Relaxed point defects in Cs2SiS3 (C2/m)

Each is one defect in a periodic cell, named by the atoms that it adds and removes. Nearby atoms may have rearranged, and its site needn't be the most stable one. Unless it was free, the lattice is the bulk crystal's, which may come from another functional.

One interstitial Na atom (Cs16NaS24Si8, charge +1), relaxed in r2SCAN:
49
Lattice="-5.801 -7.211 8.1461 5.801 -7.211 -8.1461 7.9976 -7.211 8.1361" pbc="T T T"
Cs 4.672 -7.234 -5.167
Cs 7.971 -10.705 -2.993
S 4.255 -7.426 -1.747
Cs 3.914 -10.917 -1.465
Si 6.291 -7.238 -1.377
S 7.028 -12.777 -0.104
S 0.297 -5.112 -0.069
S 7.035 -8.808 -0.019
S -0.021 -12.363 0.102
Si 7.501 -14.378 1.326
Si 0.692 -3.45 1.308
Si 0.465 -10.688 1.461
Cs 9.982 -10.677 1.521
Cs 3.083 -7.028 1.526
S 2.757 -3.267 1.669
Cs 2.594 -13.999 1.786
S 2.516 -10.536 1.773
S 9.458 -14.246 1.953
S 6 -14.601 2.755
Cs 5.857 -10.847 2.861
Cs -1.039 -7.133 2.934
S -0.493 -3.562 2.998
S 6.21 -7.326 3.096
S -0.704 -10.784 3.165
S 8.631 -10.748 4.934
S 1.793 -7.09 4.908
S 1.69 -14.324 5.082
S 8.725 -17.984 5.185
Cs 2.133 -10.778 5.212
Cs 8.745 -14.444 5.267
S 5.394 -18.117 6.356
Cs -2.117 -11.16 6.354
S 5.457 -10.964 6.384
S -1.363 -7.426 6.527
Cs 4.787 -14.498 6.677
Si 7.504 -10.796 6.67
Cs 4.881 -7.264 6.684
Si 0.712 -7.194 6.652
Si 7.419 -18.009 6.796
S 1.545 -8.785 7.975
S 7.974 -9.124 8.05
S 7.776 -16.348 8.2
S 0.921 -12.808 8.176
Na -1.041 -8.859 8.839
Si 1.617 -14.391 9.566
Cs 4.29 -10.696 9.697
S 3.65 -14.209 9.955
Cs 0.276 -11.048 11.203
Cs 3.227 -14.389 13.396

One interstitial Na atom (Cs16NaS24Si8, charge -1), loosely relaxed in r2SCAN:
49
Lattice="-5.801 -7.211 8.1461 5.801 -7.211 -8.1461 7.9976 -7.211 8.1361" pbc="T T T"
Cs 4.686 -7.137 -5.233
Cs 8.013 -10.797 -2.946
S 4.209 -7.343 -1.848
Si 6.244 -7.231 -1.453
Cs 4.01 -10.892 -1.448
S 6.979 -13.288 -0.175
S 6.927 -8.858 -0.113
S 0.286 -5.051 -0.002
S 0.016 -12.324 0.162
Si 0.764 -3.348 1.307
Si 7.575 -14.631 1.459
Si 0.525 -10.645 1.504
Cs 3.057 -7.02 1.476
Cs 9.994 -10.64 1.552
S 2.832 -3.151 1.569
Cs 2.701 -14.005 1.71
S 2.57 -10.534 1.831
S 9.475 -14.005 2.106
Cs 5.956 -11.011 2.79
S 6.017 -14.573 2.929
Cs -1.145 -7 2.862
S 6.144 -7.407 3.02
S -0.346 -3.39 3.046
S -0.673 -10.683 3.185
S 1.642 -6.889 4.611
S 1.676 -14.298 5.032
S 8.661 -10.75 4.973
S 8.743 -17.971 5.226
Cs 8.76 -14.418 5.314
Cs 2.122 -10.592 5.394
Cs -2.01 -10.922 6.339
Si 0.444 -7.577 6.289
S -1.734 -7.089 6.264
S 5.424 -18.119 6.443
S 5.474 -10.98 6.378
Cs 4.783 -14.512 6.518
Si 7.511 -10.772 6.69
Si 7.457 -17.991 6.842
Cs 4.445 -7.312 6.799
S 7.937 -9.074 8.04
S 0.878 -12.853 8.134
S 7.845 -16.311 8.222
Na -0.767 -8.642 8.587
S 1.875 -9.372 8.836
Si 1.54 -14.458 9.492
Cs 4.59 -10.936 9.848
S 3.584 -14.329 9.86
Cs 0.203 -11.061 11.25
Cs 3.05 -14.363 13.367

One interstitial Na atom (Cs16NaS24Si8, atomic moments summing to 0.5 μB), relaxed in r2SCAN:
49
Lattice="-5.801 -7.211 8.1461 5.801 -7.211 -8.1461 7.9976 -7.211 8.1361" pbc="T T T"
Cs 4.694 -7.154 -5.226
Cs 8.054 -10.713 -2.957
S 4.207 -7.434 -1.848
Cs 3.981 -10.923 -1.444
Si 6.234 -7.261 -1.423
S 7.079 -13.072 -0.162
S 6.927 -8.863 -0.063
S 0.288 -5.07 -0.019
S 0.017 -12.332 0.126
Si 0.742 -3.391 1.324
Si 7.556 -14.618 1.391
Si 0.507 -10.655 1.481
Cs 9.976 -10.698 1.515
Cs 3.09 -7.036 1.473
S 2.815 -3.2 1.611
Cs 2.602 -13.966 1.798
S 2.55 -10.536 1.827
S 9.49 -14.159 2.036
S 6.013 -14.57 2.847
Cs -1.134 -7.076 2.845
Cs 5.919 -10.95 2.851
S 6.154 -7.394 3.081
S -0.385 -3.466 3.052
S -0.697 -10.709 3.161
S 1.702 -6.919 4.677
S 8.648 -10.734 4.976
S 1.679 -14.292 5.074
S 8.778 -17.971 5.197
Cs 8.744 -14.413 5.279
Cs 2.075 -10.603 5.338
Cs -2.057 -11.108 6.322
S 5.451 -18.104 6.379
S 5.459 -10.943 6.407
S -1.54 -7.303 6.386
Si 0.595 -7.26 6.417
Cs 4.801 -14.476 6.584
Si 7.503 -10.767 6.7
Cs 4.619 -7.286 6.747
Si 7.477 -17.99 6.807
S 7.959 -9.085 8.071
S 7.85 -16.319 8.196
S 0.801 -12.872 8.167
S 1.714 -9.254 8.52
Na -0.922 -8.741 8.721
Si 1.53 -14.451 9.532
Cs 4.423 -10.727 9.826
S 3.571 -14.27 9.88
Cs 0.303 -11.045 11.183
Cs 3.106 -14.38 13.378
